Relaxed structures from a DFT study of F on O's site next to interstitial H in ZrSiO4 (I41/amd)

They can include metastable forms, forms that only their symmetry keeps from distorting, and reference structures, such as a clean host or a free molecule. Many lattices were held, and may come from another functional. Learned potentials proposed many of the starting structures, and made any amorphous part.

A supercell with the defect (1 F, 1 H, 63 O, 16 Si and 16 Zr atoms, charge -1, net moment 1 μB), relaxed in r2SCAN:
97
Lattice="6.6228 6.6228 5.988 -6.6228 -6.6228 5.988 6.6228 -6.6228 -5.988" pbc="T T T"
O 6.583 -6.175 -4.786
Si 6.605 -4.946 -3.719
O 5.36 -4.951 -2.678
O 7.755 -4.821 -2.574
Zr 3.294 -4.961 -2.245
O 3.228 -9.458 -1.866
O 3.293 -7.04 -1.799
O 3.294 -2.87 -1.829
O 9.942 -2.875 -1.82
O 6.586 -2.844 -1.143
Si 3.297 -8.282 -0.754
Si 9.929 -1.652 -0.751
Zr 6.599 -4.94 -0.73
Si 3.311 -1.656 -0.749
O 2.087 -4.963 -0.318
O 4.52 -4.975 -0.326
O 2.096 -8.316 0.341
O 4.526 -8.306 0.309
O 2.078 -1.652 0.305
O 4.527 -1.695 0.318
O 8.702 -1.655 0.31
O 11.146 -1.652 0.323
Zr 0.003 -8.285 0.747
Si 3.31 -4.994 0.756
Zr -0.007 -1.654 0.763
Zr 6.598 -1.644 0.761
O 0.003 -3.754 1.146
O 6.656 0.458 1.139
O 0.026 -10.373 1.169
O 0.03 -6.195 1.157
O 6.621 -6.187 1.184
O 6.631 -3.75 1.19
H 4.347 0.495 1.152
O 3.312 -6.232 1.807
O 3.349 -3.798 1.842
O 9.92 0.449 1.817
F 2.486 0.454 1.999
Zr 3.316 -8.326 2.242
Si 0.028 -4.97 2.219
Zr 9.91 -1.641 2.237
Si 6.606 1.653 2.24
Si 6.636 -4.971 2.26
Zr 3.273 -1.667 2.263
O -1.211 -8.29 2.662
O 1.222 -8.289 2.686
O -1.266 -1.658 2.691
O 1.151 -1.688 2.653
O 5.422 -1.658 2.67
O 7.839 -1.634 2.661
O -1.2 -4.972 3.262
O 1.234 -4.962 3.303
O 5.428 -4.987 3.339
O 7.857 -4.973 3.329
O 5.394 1.611 3.32
O 7.827 1.656 3.315
Si -0.006 -8.269 3.75
Zr 3.336 -4.971 3.738
Zr -3.284 -4.935 3.734
Si 6.626 -1.663 3.741
Si -0.031 -1.64 3.743
Zr 3.261 1.653 3.777
O -3.262 -7.053 4.172
O 3.312 -7.066 4.159
O 3.305 -2.889 4.187
O 3.299 -0.439 4.19
O -0.024 -7.035 4.801
O 6.647 -2.885 4.815
O 0.03 -2.847 4.823
O 6.636 -0.453 4.825
O -0.018 -0.416 4.812
O 6.607 3.743 4.803
Zr 0.009 -4.939 5.204
Si 3.309 -1.664 5.246
Zr 6.615 1.65 5.224
Zr 6.672 -4.977 5.263
O -2.061 -4.649 5.49
O -4.445 -5.053 5.669
O 2.11 -4.953 5.652
O 4.554 -4.966 5.672
O 2.08 1.651 5.692
O 4.525 1.654 5.668
O 2.094 -1.65 6.326
O 4.534 -1.664 6.313
Si -3.15 -5.039 6.696
Si 3.322 -4.957 6.729
Zr 0.001 -1.651 6.736
Si 3.312 1.653 6.744
O -0.008 -3.735 7.174
O -3.263 -3.856 7.832
O 3.307 -3.738 7.802
O 3.323 0.432 7.807
O 3.31 2.88 7.801
Zr 3.314 -1.65 8.239
O -1.217 -1.649 8.655
O 1.221 -1.638 8.669
Si -0.003 -1.652 9.735
O -0.002 -0.44 10.817

A supercell with the defect (1 F, 1 H, 63 O, 16 Si and 16 Zr atoms, charge -1, net moment 1 μB), relaxed in HSE06:
97
Lattice="6.6228 6.6228 5.988 -6.6228 -6.6228 5.988 6.6228 -6.6228 -5.988" pbc="T T T"
O 6.593 -6.172 -4.791
Si 6.605 -4.948 -3.718
O 5.361 -4.953 -2.676
O 7.753 -4.835 -2.567
Zr 3.288 -4.96 -2.251
O 3.228 -9.452 -1.87
O 3.289 -7.039 -1.805
O 3.289 -2.869 -1.841
O 9.93 -2.876 -1.814
O 6.596 -2.847 -1.142
Si 3.296 -8.278 -0.756
Si 3.311 -1.656 -0.756
Zr 6.591 -4.942 -0.728
Si 9.926 -1.646 -0.747
O 2.09 -4.971 -0.327
O 4.515 -4.986 -0.339
O 2.1 -8.316 0.343
O 4.524 -8.304 0.311
O 2.078 -1.654 0.296
O 4.538 -1.697 0.292
O 8.704 -1.65 0.317
O 11.143 -1.649 0.327
Zr 0.004 -8.287 0.75
Si 3.311 -5.014 0.751
Zr -0.006 -1.656 0.768
Zr 6.587 -1.648 0.767
O 0.006 -3.76 1.14
H 4.359 0.508 1.131
O 6.655 0.458 1.135
O 0.027 -10.377 1.17
O 0.032 -6.194 1.152
O 6.623 -6.187 1.183
O 6.636 -3.761 1.181
O 3.311 -6.252 1.802
O 3.363 -3.838 1.847
O 9.915 0.456 1.822
F 2.539 0.476 2.031
Zr 3.316 -8.326 2.239
Si 0.032 -4.97 2.217
Zr 9.905 -1.637 2.237
Si 6.592 1.649 2.237
Si 6.637 -4.973 2.262
Zr 3.26 -1.686 2.254
O 1.117 -1.678 2.643
O -1.208 -8.29 2.661
O 1.22 -8.294 2.68
O -1.283 -1.654 2.694
O 5.444 -1.682 2.659
O 7.847 -1.636 2.664
O -1.194 -4.974 3.263
O 1.234 -4.962 3.305
O 5.433 -4.989 3.347
O 7.855 -4.97 3.337
O 5.373 1.6 3.316
O 7.808 1.656 3.32
Zr 3.34 -4.962 3.732
Zr -3.282 -4.93 3.736
Si 6.631 -1.671 3.741
Si -0.047 -1.64 3.745
Si -0.004 -8.271 3.751
Zr 3.251 1.659 3.792
O -3.27 -7.056 4.159
O 3.315 -7.068 4.154
O 3.315 -2.881 4.201
O 3.322 -0.411 4.21
O -0.017 -7.037 4.8
O 6.651 -2.885 4.828
O 0.025 -2.845 4.828
O 6.632 -0.459 4.827
O -0.024 -0.419 4.82
O 6.602 3.741 4.805
Zr 0.009 -4.942 5.2
Zr 6.615 1.645 5.224
Zr 6.674 -4.979 5.265
Si 3.317 -1.651 5.25
O -2.062 -4.64 5.476
O 2.112 -4.952 5.644
O -4.437 -5.048 5.672
O 4.553 -4.968 5.671
O 2.091 1.665 5.681
O 4.525 1.669 5.667
O 4.535 -1.66 6.328
O 2.098 -1.641 6.329
Si -3.14 -5.023 6.695
Si 3.32 -4.954 6.726
Zr 0.001 -1.654 6.735
Si 3.316 1.661 6.747
O -0.015 -3.741 7.17
O -3.259 -3.845 7.84
O 3.301 -3.739 7.803
O 3.322 0.44 7.808
O 3.31 2.881 7.809
Zr 3.314 -1.646 8.239
O -1.218 -1.656 8.653
O 1.214 -1.642 8.663
Si -0.004 -1.655 9.735
O -0.001 -0.444 10.819

A supercell with the defect (1 F, 1 H, 63 O, 16 Si and 16 Zr atoms, charge -1, net moment 1 μB), relaxed in PBEsol:
97
Lattice="6.6228 6.6228 5.988 -6.6228 -6.6228 5.988 6.6228 -6.6228 -5.988" pbc="T T T"
O 6.584 -6.181 -4.797
Si 6.604 -4.948 -3.72
O 5.359 -4.957 -2.663
O 7.759 -4.818 -2.568
Zr 3.292 -4.961 -2.247
O 3.235 -9.464 -1.874
O 3.297 -7.041 -1.812
O 3.293 -2.872 -1.838
O 9.943 -2.874 -1.832
O 6.584 -2.847 -1.133
Si 3.298 -8.283 -0.753
Si 9.929 -1.651 -0.75
Zr 6.597 -4.941 -0.731
Si 3.309 -1.656 -0.749
O 2.081 -4.961 -0.329
O 4.52 -4.966 -0.332
O 4.529 -8.303 0.323
O 2.08 -1.654 0.326
O 4.522 -1.694 0.342
O 8.699 -1.656 0.322
O 11.148 -1.651 0.334
O 2.093 -8.314 0.351
Zr 0.002 -8.286 0.745
Si 3.304 -4.985 0.757
Zr -0.01 -1.656 0.759
Zr 6.607 -1.644 0.756
O 0.026 -6.198 1.145
O -0.001 -3.751 1.137
O 6.654 0.454 1.127
O 0.02 -10.371 1.158
O 6.621 -6.187 1.169
O 6.625 -3.743 1.181
H 4.379 0.48 1.196
O 3.309 -6.22 1.824
O 3.331 -3.773 1.849
O 9.92 0.446 1.827
F 2.484 0.44 1.998
Zr 3.315 -8.323 2.241
Si 0.024 -4.972 2.22
Zr 9.915 -1.641 2.242
Si 6.603 1.654 2.24
Si 6.634 -4.971 2.26
Zr 3.283 -1.674 2.258
O -1.214 -8.29 2.648
O 1.178 -1.705 2.645
O 7.833 -1.635 2.646
O 1.224 -8.287 2.673
O -1.251 -1.656 2.673
O 5.404 -1.641 2.659
O -1.206 -4.975 3.277
O 1.232 -4.965 3.315
O 5.421 -4.986 3.347
O 7.858 -4.974 3.34
O 5.39 1.616 3.333
O 7.828 1.653 3.324
Si -0.006 -8.27 3.747
Zr 3.333 -4.976 3.743
Zr -3.287 -4.939 3.738
Si 6.621 -1.659 3.74
Si -0.018 -1.642 3.742
Zr 3.261 1.665 3.778
O 3.31 -7.065 4.148
O -3.262 -7.052 4.163
O 3.304 -2.885 4.159
O 3.306 -0.442 4.156
O -0.026 -7.038 4.815
O 0.032 -2.851 4.833
O 6.641 -2.886 4.82
O -0.01 -0.414 4.819
O 6.633 -0.448 4.834
O 6.611 3.742 4.815
Zr 0.007 -4.94 5.205
Si 3.309 -1.661 5.238
Zr 6.612 1.651 5.222
Zr 6.673 -4.977 5.262
O -2.058 -4.666 5.493
O 2.108 -4.95 5.641
O -4.447 -5.056 5.664
O 4.556 -4.964 5.658
O 2.074 1.653 5.683
O 4.524 1.655 5.656
O 4.535 -1.662 6.316
O 2.091 -1.648 6.328
Si -3.151 -5.056 6.708
Si 3.324 -4.956 6.73
Zr 0.002 -1.651 6.735
Si 3.31 1.656 6.746
O -0.007 -3.733 7.161
O -3.27 -3.855 7.845
O 3.309 -3.734 7.814
O 3.322 0.431 7.819
O 3.31 2.885 7.814
Zr 3.314 -1.649 8.236
O -1.219 -1.647 8.644
O 1.224 -1.638 8.654
Si -0.001 -1.651 9.733
O 0.002 -0.44 10.829

A supercell with the defect (1 F, 1 H, 63 O, 16 Si and 16 Zr atoms, charge -1, net moment 1 μB), relaxed in RPBE:
97
Lattice="6.6228 6.6228 5.988 -6.6228 -6.6228 5.988 6.6228 -6.6228 -5.988" pbc="T T T"
O 6.567 -6.184 -4.785
Si 6.603 -4.946 -3.719
O 5.353 -4.951 -2.673
O 7.76 -4.806 -2.574
Zr 3.293 -4.96 -2.244
O 3.224 -9.465 -1.868
O 3.293 -7.035 -1.801
O 3.299 -2.875 -1.829
O 9.952 -2.877 -1.824
O 6.575 -2.847 -1.137
Si 3.297 -8.282 -0.753
Si 9.928 -1.651 -0.751
Zr 6.599 -4.939 -0.731
Si 3.307 -1.655 -0.749
O 2.078 -4.957 -0.317
O 4.525 -4.971 -0.324
O 2.091 -8.319 0.345
O 4.534 -8.305 0.311
O 2.069 -1.663 0.309
O 4.522 -1.683 0.335
O 8.693 -1.657 0.311
O 11.15 -1.65 0.327
Zr 0.003 -8.286 0.746
Si 3.307 -4.988 0.758
Zr -0.012 -1.656 0.762
Zr 6.601 -1.641 0.758
O -0.004 -3.749 1.144
O 6.663 0.453 1.135
O 0.028 -10.368 1.163
O 0.03 -6.204 1.157
O 6.619 -6.191 1.179
O 6.627 -3.738 1.191
H 4.372 0.496 1.2
O 3.311 -6.23 1.813
O 3.343 -3.775 1.842
O 9.92 0.442 1.818
F 2.458 0.436 1.966
Zr 3.316 -8.33 2.242
Si 0.026 -4.971 2.219
Zr 9.91 -1.64 2.239
Si 6.608 1.655 2.24
Si 6.636 -4.971 2.26
Zr 3.28 -1.666 2.261
O -1.217 -8.293 2.655
O 1.229 -8.29 2.686
O -1.265 -1.662 2.688
O 1.171 -1.71 2.652
O 5.403 -1.642 2.67
O 7.837 -1.632 2.654
O -1.207 -4.973 3.267
O 1.239 -4.962 3.305
O 5.421 -4.987 3.34
O 7.865 -4.976 3.33
O 5.394 1.611 3.326
O 7.837 1.655 3.316
Si -0.008 -8.269 3.748
Zr 3.338 -4.975 3.741
Zr -3.284 -4.936 3.738
Si 6.622 -1.659 3.74
Si -0.024 -1.643 3.743
Zr 3.265 1.658 3.774
O 3.309 -7.058 4.158
O -3.258 -7.047 4.172
O 3.304 -2.892 4.173
O 3.299 -0.44 4.167
O -0.03 -7.03 4.804
O 0.034 -2.854 4.827
O 6.642 -2.891 4.811
O -0.01 -0.408 4.807
O 6.639 -0.445 4.827
O 6.605 3.738 4.805
Zr 0.008 -4.94 5.205
Si 3.308 -1.662 5.239
Zr 6.613 1.651 5.222
Zr 6.676 -4.977 5.262
O -2.056 -4.657 5.501
O -4.449 -5.056 5.667
O 2.104 -4.951 5.65
O 4.561 -4.962 5.668
O 2.068 1.644 5.695
O 4.529 1.65 5.665
O 4.541 -1.66 6.307
O 2.089 -1.647 6.323
Si -3.15 -5.06 6.709
Si 3.325 -4.956 6.729
Zr 0.002 -1.649 6.734
Si 3.31 1.653 6.745
O -0.004 -3.726 7.174
O -3.268 -3.852 7.835
O 3.308 -3.729 7.804
O 3.326 0.426 7.812
O 3.31 2.888 7.802
Zr 3.315 -1.648 8.238
O -1.222 -1.645 8.651
O 1.229 -1.636 8.668
Si -0.002 -1.65 9.734
O -0.001 -0.434 10.821
